Relaxed structures from a DFT study of an O vacancy near the interface of Al2O3 on cation-terminated In0.5Ga0.5As(001)

They can include metastable forms and reference structures, such as a clean host or a free molecule. Learned potentials proposed many of the starting structures, and made any amorphous part.

A periodic cell (Al116As96Ga56H4In56O195), relaxed in HSE06:
523
Lattice="11.849 11.7451 0 -11.849 11.7451 0 0.4268 0.5867 31.418" pbc="T T T"
In -5.338 5.629 0.035
Ga -2.757 3.141 0.101
O -3.975 10.592 0.113
O 7.861 10.606 0.112
In -11.371 11.855 0.07
In 0.463 11.89 0.082
Ga 2.625 3.352 0.216
Ga 2.678 15.039 0.232
In -0.438 6.628 0.279
In -0.465 18.348 0.311
Ga 5.864 6.27 0.393
In 6.136 11.824 0.445
In -5.704 11.807 0.453
Ga -8.936 9.173 0.84
Ga -2.886 9.277 0.838
Ga 8.94 9.286 0.825
Ga 2.912 9.229 0.904
As 4.384 16.503 1.527
As 4.282 4.845 1.609
As -4.246 13.584 1.647
As -1.596 4.735 1.667
As 7.642 13.565 1.667
As -1.66 16.485 1.663
As 1.683 1.697 1.82
As -4.325 7.472 1.756
As 7.431 7.546 1.806
As 1.658 13.454 1.846
As 1.543 19.226 1.818
As 1.514 7.528 1.852
As -1.333 10.812 1.875
As 10.532 10.774 1.88
As -7.428 10.638 1.993
As 4.429 10.698 2.041
In 0.044 3.242 3.121
In -5.909 15.041 3.055
In 0.007 15.029 3.095
In 5.923 15.035 3.084
Ga 9.021 12.127 3.233
Ga -2.886 12.153 3.209
Ga -2.981 17.825 3.247
Ga 3.098 17.852 3.2
Ga -2.963 6.1 3.263
Ga 3.014 6.163 3.288
In -5.856 8.986 3.28
In 0.048 9.176 3.324
In 0.085 20.868 3.307
In 5.972 9.065 3.372
Ga -8.832 12.113 3.388
Ga 2.983 12.151 3.42
As -4.227 10.555 4.632
As 1.673 16.401 4.634
As -1.536 1.864 4.717
As -4.328 4.645 4.701
As 1.643 4.656 4.679
As -7.51 7.619 4.736
As -1.559 7.614 4.69
As 7.639 10.597 4.679
As -7.404 13.603 4.703
As -1.558 13.619 4.694
As 4.455 13.592 4.737
As -4.354 16.404 4.704
As -1.584 19.367 4.669
As 4.315 7.654 4.781
As -10.168 10.568 4.783
As 1.669 10.583 4.806
In 0.067 6.167 6.142
In -5.826 12.033 6.107
In 0.076 17.904 6.093
In 0.043 0.332 6.156
Ga 3.028 3.244 6.182
Ga -2.926 3.25 6.2
In -5.873 6.16 6.168
In 5.964 6.17 6.179
Ga -8.823 9.107 6.233
Ga -2.908 9.105 6.154
Ga 8.959 9.11 6.166
In 6.023 12.047 6.158
In 0.017 12.104 6.151
Ga -2.932 14.997 6.187
Ga 3.025 15.006 6.178
Ga 3.003 9.131 6.271
As 1.661 1.77 7.638
As -1.531 4.715 7.637
As -4.275 7.642 7.629
As 7.573 7.651 7.629
As -7.426 10.597 7.631
As -1.544 10.585 7.615
As 10.318 10.586 7.628
As -4.271 13.492 7.641
As 1.656 13.525 7.632
As -1.527 16.467 7.613
As 1.636 19.364 7.636
As 4.38 4.708 7.655
As 1.634 7.625 7.667
As 4.419 10.603 7.659
As 7.59 13.503 7.667
As 4.387 16.457 7.653
In 0.059 3.234 9.105
Ga -2.892 6.185 9.095
Ga 3.021 6.166 9.116
In -5.863 9.111 9.107
In 0.031 9.116 9.098
In 5.988 9.109 9.12
Ga -8.814 12.046 9.097
Ga -2.896 12.032 9.108
Ga 8.964 12.032 9.121
Ga 3.025 12.061 9.104
In -5.859 14.977 9.1
In 0.054 14.989 9.096
In 5.989 14.989 9.111
Ga -2.885 17.93 9.083
Ga 3.021 17.915 9.103
In 0.048 20.849 9.092
As -10.203 10.575 10.549
As -4.249 4.719 10.567
As 1.642 4.719 10.574
As -1.526 7.625 10.585
As 4.407 7.609 10.579
As -4.254 10.557 10.579
As 1.64 10.579 10.552
As 7.599 10.557 10.584
As -7.453 13.517 10.571
As -1.518 13.499 10.575
As 4.395 13.523 10.575
As 10.336 13.497 10.588
As -4.248 16.462 10.552
As 1.642 16.469 10.567
As -1.521 19.369 10.578
As 4.405 19.358 10.571
Ga -2.872 3.257 12.024
Ga 3.017 3.253 12.008
Ga -2.905 9.068 12.045
Ga 2.99 9.072 11.979
Ga 8.95 9.066 12.044
In -5.818 12.074 12.022
In 6.032 12.076 12.023
Ga -2.874 15.001 12.015
Ga 3.016 15.004 12.007
Ga 2.993 20.817 11.979
In -5.82 6.179 12.07
In 0.075 6.177 12.082
In 6.034 6.171 12.068
In 0.07 12.031 12.067
In 11.926 12.025 12.07
In 0.077 17.922 12.079
As -7.461 10.537 13.364
As 4.39 10.536 13.361
As 1.645 1.833 13.491
As -1.495 4.674 13.547
As 4.408 4.684 13.487
As -1.542 10.519 13.502
As 10.309 10.517 13.503
As -4.234 13.573 13.489
As 1.644 13.58 13.486
As 7.616 13.572 13.493
As -1.496 16.419 13.541
As 4.408 16.432 13.487
As -4.21 7.604 13.586
As 1.655 7.665 13.554
As -4.208 19.347 13.582
As 1.656 19.41 13.553
Ga -8.783 12.037 14.769
Ga 3.068 12.038 14.764
Ga 3.048 6.142 14.944
In -5.871 9.164 14.888
In 5.979 9.161 14.885
Ga -2.87 12.063 14.9
Ga 8.982 12.061 14.903
Ga 3.048 17.89 14.942
In -5.883 14.967 14.994
In 5.967 14.97 14.994
In 0.078 3.248 15.091
Ga -2.834 6.087 15.077
In -0.047 9.023 15.053
In 0.08 14.995 15.085
Ga -2.834 17.83 15.073
In -0.044 20.768 15.055
As -10.257 10.722 16.227
As 1.597 10.718 16.22
As -4.401 10.779 16.313
As 7.451 10.773 16.314
As -7.33 13.242 16.331
As 4.524 13.239 16.327
As 4.501 7.589 16.378
As 4.5 19.335 16.377
As 1.761 4.719 16.494
As -1.475 13.371 16.481
As 10.373 13.368 16.49
As -4.214 16.303 16.525
As 7.635 16.303 16.529
As 1.766 16.462 16.488
As -1.452 7.461 16.677
As -1.454 19.204 16.674
Ga 2.898 9.07 17.416
Ga 2.897 20.814 17.413
Ga -3.091 9.119 17.493
Ga 8.762 9.119 17.499
Ga -8.77 14.667 17.632
Ga 3.089 14.668 17.628
In -5.44 6.462 17.794
In 6.411 6.462 17.793
In 0.414 0.521 18.016
In 0.419 12.269 17.999
Ga -2.975 14.586 18.001
Ga 8.873 14.587 18.007
O 1.545 8.007 18.174
O 1.54 19.751 18.166
In 0.5 6.204 18.311
In 6.106 12.149 18.278
In -5.751 12.152 18.279
In 0.496 17.947 18.295
O -4.468 8.172 18.385
O 7.389 8.167 18.392
O 1.635 2.134 18.59
O 1.643 13.877 18.58
O -3.978 13.241 18.914
O 7.872 13.242 18.926
O -7.5 15.082 18.948
O 4.359 15.084 18.945
H -2.216 3.736 19.028
H -2.214 15.482 19.021
O -9.006 10.019 19.097
O 2.848 10.022 19.1
O -3.069 10.151 19.122
O 8.78 10.156 19.127
O 3.406 6.023 19.527
O 3.413 17.772 19.519
Al 1.396 8.987 19.611
O -7.486 12.447 19.591
O 4.378 12.448 19.593
Al 1.389 20.73 19.603
O -6.093 10.259 19.68
O 5.763 10.255 19.683
O 0.76 4.632 19.768
Al 4.609 4.837 19.794
Al -4.604 9.301 19.757
Al 7.25 9.298 19.762
O 0.763 16.375 19.751
Al 4.614 16.585 19.793
O -5.756 17.58 19.783
O 6.1 17.581 19.785
O -0.3 9.341 19.861
O -0.165 11.764 19.915
O 11.676 11.771 19.936
O -0.303 21.091 19.861
Al 1.191 2.966 20.078
Al -1.618 10.633 20.118
Al 10.227 10.636 20.132
Al -7.777 10.791 20.146
Al 4.082 10.791 20.147
Al 1.196 14.711 20.065
O -0.016 6.961 20.473
O -0.022 18.707 20.465
Al -7.437 13.992 20.569
Al 4.423 13.997 20.569
Al -3.787 13.211 20.732
Al 8.062 13.218 20.746
O -0.338 2.501 20.824
O -0.335 14.241 20.808
O -5.533 13.939 20.877
O 6.325 13.95 20.895
Al 3.147 6.813 21.009
O 2.323 8.322 20.964
Al 3.146 18.561 21.001
O 2.309 20.066 20.958
O 2.642 2.936 21.096
O -2.225 12.226 21.094
O 9.62 12.229 21.118
O 2.645 14.681 21.085
O -4.611 8.205 21.187
O 7.237 8.202 21.193
Al 0.511 17.261 21.233
Al 0.507 5.517 21.251
Al -0.794 8.342 21.345
Al -0.796 20.084 21.342
Al -5.605 6.708 21.355
Al 6.243 6.704 21.353
O -2.216 9.543 21.415
O -7.045 15.762 21.375
O 4.803 15.765 21.374
O -2.219 21.276 21.415
O -3.231 14.83 21.48
O 8.618 14.836 21.499
Al -0.374 12.576 21.6
Al 11.466 12.585 21.626
O -8.62 10.622 21.803
O 3.242 10.62 21.806
Al -1.505 3.282 21.944
O -4.451 11.913 21.892
O 7.397 11.923 21.912
Al -1.504 15.021 21.926
Al -5.095 15.415 21.887
Al 6.76 15.425 21.906
O 2.17 5.663 22.002
O 4.604 6.926 21.997
O 2.169 17.407 21.987
O 4.6 18.675 21.987
O -0.839 4.906 22.235
O -7.497 12.935 22.157
O 4.363 12.942 22.155
O -0.832 16.645 22.215
O -4.86 17.166 22.331
O 6.982 17.174 22.345
Al 3.117 4.081 22.443
O -10.559 12.666 22.385
O 1.3 12.666 22.361
Al 3.117 15.829 22.43
O -1.909 7.385 22.466
Al -3.314 8.54 22.485
O 0.396 9.029 22.528
Al 2.212 9.247 22.486
O -1.907 19.125 22.47
Al -3.313 20.282 22.488
O 0.382 20.78 22.535
Al 2.198 20.995 22.476
Al -5.814 12.815 22.577
Al 6.041 12.831 22.596
Al -2.806 11.452 22.767
Al 9.028 11.477 22.799
Al -8.931 12.116 22.81
Al 2.928 12.121 22.793
O -0.919 11.415 22.988
O 10.911 11.424 23.02
O -0.79 14.064 23.24
O -0.795 2.312 23.251
O -5.268 14.412 23.324
O 6.578 14.427 23.351
Al -1.52 6.027 23.489
Al -1.501 17.758 23.472
O 1.649 3.742 23.608
O 1.654 15.486 23.598
O 2.926 19.841 23.634
O 4.205 4.759 23.697
O 2.937 8.095 23.65
O -3.262 9.943 23.655
O 8.582 9.943 23.661
O 4.2 16.503 23.688
Al 1.08 2.055 23.787
Al 3.85 6.556 23.801
O -4.212 7.67 23.819
Al 0.009 10.207 23.806
Al 1.08 13.801 23.759
Al 3.848 18.304 23.799
O -4.207 19.402 23.826
Al -0.003 21.954 23.82
O -2.935 12.863 23.911
Al -4.505 5.966 24.027
O 8.889 12.889 23.95
Al -4.471 17.688 24.006
O 1.832 10.305 24.082
O 1.826 22.062 24.074
O -2.845 5.159 24.232
O -2.824 16.882 24.208
O -5.62 12.177 24.346
O -9.005 13.04 24.349
O 2.851 13.028 24.333
O -0.053 6.352 24.445
O 6.23 12.184 24.361
O -0.051 18.087 24.447
Al -4.441 13.476 24.534
Al 7.384 13.504 24.591
Al 1.224 5.097 24.727
Al 1.236 16.839 24.725
O 5.289 6.783 24.79
O 5.301 18.542 24.756
Al -1.49 13.401 24.887
Al 10.353 13.415 24.902
Al -3.65 8.923 25.082
Al 8.221 8.918 25.088
Al 2.439 8.957 25.116
Al 2.437 20.71 25.097
O 0.282 1.444 25.231
O -0.791 9.528 25.214
O 0.29 13.161 25.193
Al 5.078 16.431 25.24
O -4.997 16.532 25.224
O 6.845 16.531 25.236
O -0.79 21.285 25.243
O 2.671 5.92 25.261
Al -6.768 16.47 25.26
O 2.675 17.676 25.253
O -5.47 9.534 25.393
O 6.394 9.504 25.419
O -2.347 7.545 25.548
O -2.342 19.291 25.55
Al -3.276 4.133 25.713
Al -0.415 7.754 25.708
Al -3.255 15.854 25.681
Al -0.406 19.496 25.711
O -1.579 3.347 25.785
Al -5.732 11.225 25.842
Al 6.131 11.206 25.839
O -1.553 15.077 25.792
Al 5.425 8.13 25.939
Al -6.427 8.151 25.91
Al -8.116 13.246 25.876
Al 3.759 13.211 25.851
O 4.672 14.784 25.944
O -3.948 14.231 25.975
O -7.207 14.829 25.979
O 7.871 14.253 26.053
O 1.277 8.301 26.233
O 1.28 20.042 26.212
O 3.755 20.503 26.222
O 1.059 4.301 26.308
O 3.758 8.724 26.254
O -2.052 12.214 26.257
O 9.79 12.235 26.278
O 1.086 16.032 26.301
O 4.63 11.799 26.507
O -7.218 11.854 26.526
O -3.223 9.686 26.667
O 8.63 9.684 26.684
Al -1.528 10.478 26.662
Al 10.325 10.497 26.702
Al 0.771 1.046 26.84
Al 0.817 12.744 26.781
O 4.566 17.102 26.912
Al 2.639 5.097 27.016
O 4.557 5.389 26.954
O 0.311 11.131 27.014
Al 2.657 16.842 27.022
Al -0.404 3.664 27.09
O -0.686 6.562 27.059
Al -2.451 6.652 27.062
O -5.249 7.463 27.088
O -9.423 13.239 27.113
O 2.456 13.212 27.082
Al -0.355 15.359 27.082
O -0.679 18.311 27.072
Al -2.438 18.396 27.059
O 0.275 22.919 27.07
O 6.548 7.476 27.2
O -4.852 12.027 27.2
O 6.996 12.03 27.194
O -3.123 16.799 27.201
O -3.096 5.039 27.256
Al -3.346 13.006 27.339
Al 8.498 13.02 27.361
Al 2.64 8.075 27.623
Al 2.623 19.829 27.599
Al 4.894 15.4 27.716
O -0.219 13.749 27.826
Al -6.986 15.437 27.75
O -0.261 2.07 27.875
O 1.951 6.441 27.992
Al -4.193 8.849 28.02
Al 7.659 8.854 28.031
O 1.94 18.183 27.988
Al 5.628 18.069 28.133
O 3.115 3.814 28.213
Al 5.567 6.349 28.226
O -0.988 9.419 28.16
O 3.145 15.533 28.19
O -1.001 21.196 28.227
Al -6.388 12.142 28.344
Al 5.454 12.088 28.331
O -5.767 9.687 28.438
O 4.957 13.82 28.434
O -3.253 14.397 28.44
O 4.188 19.296 28.403
Al 0.286 6.205 28.455
O -2.968 7.469 28.471
O 4.188 7.565 28.497
O 6.085 9.735 28.457
Al 0.439 10.327 28.543
O -6.91 13.866 28.477
O 8.822 14.411 28.524
O 6.296 16.349 28.468
Al 0.284 17.92 28.472
O -2.976 19.205 28.464
Al -3.863 15.968 28.619
O -5.591 16.424 28.557
Al 0.389 22.161 28.627
O -0.087 4.496 28.68
O 2.026 9.492 28.703
Al -8.744 13.701 28.747
Al 3.137 13.669 28.719
Al 8.035 15.96 28.722
O -0.061 16.193 28.675
O 1.987 21.276 28.681
O -2.522 12.091 28.832
O 9.26 12.057 28.822
O -8.099 11.912 29.123
O 3.757 11.874 29.102
Al -1.051 12.973 29.218
Al 10.586 13.154 29.226
Al -1.835 8.489 29.441
Al -6.637 8.554 29.424
Al 5.2 8.635 29.464
O 8.46 9.514 29.506
O -3.359 9.551 29.466
Al -1.844 20.206 29.463
O -0.369 7.208 29.678
Al -8.79 10.485 29.742
O 0.059 11.633 29.69
O -0.403 18.907 29.7
O -0.073 23.524 29.723
O -5.662 7.097 29.759
Al 3.03 10.504 29.792
Al -3.728 11.203 29.768
Al 8.082 11.171 29.771
O -5.296 12.045 29.818
O 6.535 12.047 29.824
O 1.756 2.146 29.925
O 1.813 13.825 29.897
Al 0.639 3.529 30.009
O 6.118 7.189 30.018
Al 0.696 15.203 29.993
O -3.527 4.743 30.441
O -0.786 14.226 30.499
O -0.954 2.681 30.562
O -7.655 9.381 30.571
O 4.196 9.43 30.63
H 4.19 14.984 30.721
H -7.677 15.123 30.706
O 1.459 4.669 31.049
O 1.513 16.344 31.034
In -2.574 15.653 31.076
O -1.415 8.797 31.173
O -9.686 10.8 31.221
O -1.436 20.526 31.195
O 2.176 10.836 31.283
